Relaxed surfaces of PbSi7N10 (Pc)

Miller indices refer to the conventional cell with roughly a = 6.9 Å, b = 6.8 Å, c = 9.7 Å, beta = 105.8°. A slab's termination, or an adsorbate's site, needn't be the most stable one. Unless it was free, the lattice is the bulk crystal's, which may come from another functional.

A (100) slab (40 N, 4 Pb and 28 Si atoms), relaxed in r2SCAN with the first 24 atoms held:
72
Lattice="6.7202 0 0 0 9.6598 0 0 0 27.6316" pbc="T T F"
N 0.908 2.37 11.404
N 5.812 7.2 11.404
Si 2.49 2.39 12.04
Si 4.23 7.22 12.04
N 2.839 4.073 12.274
N 3.882 8.902 12.274
N 5.671 3.999 12.607
N 1.049 8.828 12.607
Si 4.2 4.514 13.266
Si 2.52 9.344 13.266
N 2.566 1.454 13.494
N 4.154 6.284 13.494
Pb 6.317 1.89 13.816
Pb 0.403 6.72 13.816
N 3.889 3.682 14.771
N 2.832 8.512 14.771
Si 2.674 2.411 14.97
Si 4.046 7.241 14.97
N 1.115 2.989 15.313
N 5.606 7.819 15.313
N 3.352 1.306 16.145
N 3.368 6.136 16.145
Si 4.158 4.616 16.213
Si 2.562 9.446 16.213
N 3.902 1.843 8.107
Pb 0.777 3.948 8.106
N 2.804 6.602 8.134
Si 2.712 0.882 8.683
N 1.139 1.373 8.721
Si 4 5.681 8.767
N 5.634 5.797 8.768
Si 2.508 7.593 9.447
Si 4.175 2.739 9.475
N 3.327 4.246 9.503
N 3.256 9.141 9.534
N 5.854 2.976 9.798
N 0.87 7.781 9.824
Si 0.126 1.541 10.027
Si 6.559 6.42 10.001
N 0.802 5.038 10.562
N 5.927 0.24 10.653
Si 4.216 0.157 10.837
N 3.18 6.577 10.836
N 3.61 1.779 10.891
Si 2.508 4.992 10.861
Si 6.559 3.739 11.228
Si 0.167 8.57 11.205
N 0.883 0.001 16.397
N 5.844 4.829 16.398
Si 0.184 3.471 16.608
Si 6.524 8.296 16.626
N 5.944 2.162 17.245
N 0.764 6.96 17.229
Si 4.242 2.032 17.438
N 3.612 3.631 17.528
Si 2.474 6.897 17.466
N 3.099 8.488 17.533
Si 0.117 0.759 17.774
Si 6.572 5.617 17.802
N 5.715 9.143 17.893
N 0.952 4.256 17.996
Si 2.549 4.299 18.705
Si 4.231 9.072 18.735
N 3.873 1.142 18.91
N 2.887 5.972 18.89
N 0.956 1.228 19.158
N 5.683 5.699 19.218
Si 2.44 1.786 19.518
Si 4.354 6.61 19.544
Pb 6.608 3.331 20.041
N 2.46 3.34 20.108
N 4.228 8.129 20.093

A (010) slab (40 N, 4 Pb and 28 Si atoms), relaxed in r2SCAN:
72
Lattice="6.8681 0 0 -2.6443 9.2908 0 0 0 29.4255" pbc="T T F"
N 3.496 0.633 7.274
Pb 5.947 0.374 7.541
Si 3.477 1.945 8.347
Si 0.558 8.718 8.425
N 2.09 2.658 8.803
N 2.058 8.085 8.852
N 5.027 2.048 8.992
N -0.852 8.491 9.186
Si 1.771 2.695 10.427
Si 2.664 8.306 10.408
Si 5.803 1.952 10.5
N 6.463 0.299 10.579
Si -1.373 9.091 10.648
N 0.142 3.142 10.853
Si 2.3 5.55 10.898
N 3.404 6.774 10.873
N 2.758 3.99 11.128
N 2.117 1.206 11.287
N 0.754 5.845 11.388
N 1.441 8.611 11.587
N 4.692 2.122 11.841
Si -0.055 4.397 12.041
N -1.209 7.859 11.955
Si 3.559 0.853 12.17
Si 4.037 3.657 12.23
N 5.161 4.967 12.178
Si 4.495 6.617 12.25
Si 0.425 7.362 12.176
N 0.461 4.011 13.611
N 3.669 6.897 13.692
N 3.385 3.515 13.794
N 0.697 7.157 13.838
N 3.371 0.693 13.896
Pb 0.062 0.006 14.268
Si 1.845 3.905 14.552
Si 2.247 6.771 14.578
Si 3.569 2.125 14.848
Si 0.523 8.55 14.874
Pb -1.26 4.651 15.158
N 2.049 5.338 15.53
N 2.019 2.512 15.588
N 2.063 8.161 15.631
N 4.991 2.251 15.734
N -0.861 8.656 15.814
N 6.483 0.321 17.247
Si 5.817 1.972 17.176
Si 1.747 2.716 17.249
Si 2.715 8.303 17.195
Si 2.237 5.499 17.255
Si -1.377 9.043 17.385
N 0.113 3.213 17.471
N 3.37 6.768 17.584
N 2.763 3.965 17.838
N 2.077 1.2 18.037
N 0.795 5.851 18.138
N 1.436 8.635 18.298
Si 3.623 0.905 18.528
N 4.726 2.129 18.552
N -1.181 7.788 18.573
Si -0.051 4.446 18.777
N 5.141 4.945 18.846
Si 4.48 6.598 18.926
Si 3.986 3.661 19.017
Si 0.449 7.34 18.999
N 0.47 3.845 20.239
N 3.705 6.694 20.434
N 3.38 3.44 20.574
N 0.768 7.303 20.623
Si 1.88 4.072 21
Si 2.155 6.59 21.078
Pb 4.625 5.02 21.884
N 2.174 5.278 22.152

A (100) slab (40 N, 4 Pb and 28 Si atoms), relaxed in r2SCAN with the first 20 atoms held:
72
Lattice="6.7202 0 0 0 9.6598 0 0 0 27.3103" pbc="T T F"
N 0.908 2.37 11.404
N 5.812 7.2 11.404
Si 2.49 2.39 12.04
Si 4.23 7.22 12.04
N 2.839 4.073 12.274
N 3.882 8.902 12.274
N 5.671 3.999 12.607
N 1.049 8.828 12.607
Si 4.2 4.514 13.266
Si 2.52 9.344 13.266
N 2.566 1.454 13.494
N 4.154 6.284 13.494
Pb 6.317 1.89 13.816
Pb 0.403 6.72 13.816
N 3.889 3.682 14.771
N 2.832 8.512 14.771
Si 2.674 2.411 14.97
Si 4.046 7.241 14.97
N 1.115 2.989 15.313
N 5.606 7.819 15.313
Pb 6.077 1.339 7.004
Pb 0.643 6.168 7.004
N 3.991 1.78 8.119
N 2.729 6.61 8.119
N 1.106 1.184 8.744
N 5.614 6.013 8.744
Si 2.742 0.923 8.897
Si 3.978 5.753 8.897
Si 4.231 2.801 9.467
N 3.379 4.262 9.508
Si 2.489 7.631 9.467
N 3.342 9.092 9.508
N 5.851 2.965 9.837
N 0.869 7.795 9.837
Si 0.144 1.582 10.071
Si 6.577 6.412 10.071
N 5.925 0.262 10.661
N 3.445 1.703 10.699
N 0.795 5.092 10.661
N 3.276 6.533 10.699
Si 4.241 0.12 10.844
Si 2.479 4.95 10.844
Si 6.564 3.756 11.233
Si 0.156 8.586 11.233
N 3.359 1.316 16.136
N 3.361 6.146 16.136
Si 4.17 4.629 16.242
Si 2.55 9.459 16.242
N 0.868 0.007 16.363
N 5.853 4.837 16.363
Si 0.19 3.474 16.633
Si 6.53 8.304 16.633
N 5.947 2.142 17.186
N 0.773 6.972 17.186
Si 4.252 2.06 17.466
N 3.617 3.651 17.527
Si 2.468 6.89 17.466
N 3.104 8.481 17.527
Si 0.119 0.778 17.786
Si 6.601 5.608 17.786
N 1.013 4.314 17.884
N 5.708 9.144 17.884
Si 2.5 4.283 18.719
Si 4.22 9.113 18.719
N 3.857 1.148 18.895
N 2.864 5.978 18.895
N 1.04 1.048 19.121
N 5.68 5.878 19.121
Si 2.407 1.785 19.533
Si 4.313 6.615 19.533
N 2.515 3.322 20.087
N 4.205 8.152 20.087

A (001) slab (40 N, 4 Pb and 28 Si atoms), relaxed in r2SCAN with the first 38 atoms held:
72
Lattice="6.7202 0 0 0 6.8681 0 0 0 32.6278" pbc="T T F"
N 4.154 0.908 11.482
N 0.783 4.678 11.855
Si 2.492 4.876 12.009
N 3.368 3.418 12.35
Si 4.2 0.205 13.121
Si 6.554 4.874 13.293
N 2.839 5.997 13.275
N 5.671 6.297 13.437
N 5.834 3.314 13.681
Si 4.158 3.066 13.83
N 3.889 1.424 14.333
N 0.908 4.694 14.673
Si 2.49 5.312 14.828
N 1.115 1.756 15.149
Si 0.171 3.14 15.057
N 3.596 4.052 15.137
Si 2.674 1.267 15.611
Pb 6.317 0.015 15.795
N 2.566 6.454 16.127
N 5.938 3.356 16.501
Si 4.228 3.554 16.655
N 3.352 2.095 16.995
Si 2.52 5.751 17.767
Si 0.167 3.552 17.938
N 3.882 4.675 17.92
N 1.049 4.975 18.082
N 0.886 1.992 18.326
Si 2.562 1.744 18.475
N 2.832 0.102 18.979
N 5.812 3.372 19.319
Si 4.23 3.989 19.474
Si 6.549 1.818 19.702
N 5.606 0.434 19.794
N 3.124 2.729 19.783
Si 4.046 6.813 20.256
Pb 0.403 5.561 20.441
N 4.154 5.132 20.772
N 0.783 2.034 21.146
N 5.952 6.132 7.092
Si 4.418 5.957 7.579
N 3.391 4.714 7.67
Si 0.144 6.172 8.476
N 3.908 0.431 8.65
N 1.017 0.746 8.812
Si 2.516 1.338 8.835
N 0.89 4.658 8.997
Si 2.566 4.397 9.066
N 2.832 2.752 9.707
N 5.842 6.031 10.019
Si 4.252 6.584 10.21
Si 6.581 4.48 10.37
N 5.622 3.1 10.535
N 3.119 5.349 10.493
Si 4.07 2.615 10.963
Pb 0.302 1.282 11.127
Si 2.516 2.223 21.298
N 3.368 0.762 21.651
Si 4.192 4.433 22.389
Si 6.54 2.325 22.544
N 2.882 3.318 22.573
N 5.707 3.75 22.791
N 5.783 0.738 22.987
Si 4.072 0.491 23.219
N 3.819 5.667 23.57
N 0.901 2.099 23.948
Si 0.315 0.537 24.067
Si 2.578 2.628 24.206
N 3.493 1.298 24.541
Si 2.508 5.361 24.593
N 0.996 6.072 24.661
Pb 6.451 4.048 25.154
N 2.355 3.9 25.309

A (011) slab (40 N, 4 Pb and 28 Si atoms), relaxed in r2SCAN with the first 28 atoms held:
72
Lattice="6.8681 0 0 -2.6443 11.4665 0 0 0 25.0799" pbc="T T F"
N -0.414 2.698 10.538
N 1.992 5.465 10.466
Si 0.422 11.37 10.482
N 1.424 0.469 10.559
N 4.052 1.292 10.793
Pb -1.307 7.461 11.314
Si 5.751 4.054 11.462
N 3.653 10.165 11.478
N 2.095 2.941 11.684
N 0.67 10.267 11.753
Si 1.744 4.603 11.912
N 2.034 7.81 12.035
Si 2.23 9.531 12.108
Si 3.554 2.151 12.194
N 0.102 4.853 12.425
N 4.675 3.38 12.655
N 2.729 5.333 13.133
Pb 0.015 0.231 13.383
Si 0.496 10.762 13.415
N 3.356 1.025 13.489
Si 2.232 6.933 13.51
Si 3.989 4.435 13.848
N 2.05 10.02 13.788
Si -0.055 5.177 14.157
N -0.888 10.284 14.234
N 0.773 6.695 14.42
N 5.132 5.531 14.548
N 3.353 7.755 14.533
N -1.17 8.187 7.528
N 2.897 9.211 7.603
N 3.525 4.852 8.037
Pb -0.885 4.515 8.086
N 4.71 2.488 8.283
Si 3.216 3.234 8.308
Si 4.168 8.433 8.364
Si 2.312 10.491 8.374
N 1.784 2.642 8.781
Si -0.236 8.958 8.778
N 0.729 10.501 8.944
N 5.949 0.183 9.122
N 3.45 7.294 9.511
N -1.747 9.474 9.454
Si 3.53 5.553 9.57
Si 5.29 1.707 9.653
N 0.474 7.782 9.751
Si -2.444 10.833 10.166
Si 1.261 2.223 10.309
N 5.02 5.146 10.368
Si 1.901 7.192 10.397
N 3.372 3.316 15.022
Si 3.408 1.585 15.125
Si 2.677 9.204 15.127
N 0.435 3.942 15.187
Si 4.453 6.833 15.541
Si -1.391 9.679 15.749
Si 1.846 3.373 15.912
N -1.199 7.99 15.942
N 3.829 10.196 15.948
N 1.89 1.627 15.979
Si 0.441 7.481 15.978
N 4.324 0.465 16.08
N 1.323 8.968 16.144
N 3.693 6.191 16.875
Si 1.034 10.448 16.977
Si 3.036 11.406 17.013
Si 1.26 0.64 17.125
N -0.652 10.575 17.125
Si 2.228 5.63 17.275
N 0.756 6.427 17.258
Pb -0.555 4.407 17.373
N 1.908 4.003 17.493
N -0.17 0.955 17.819
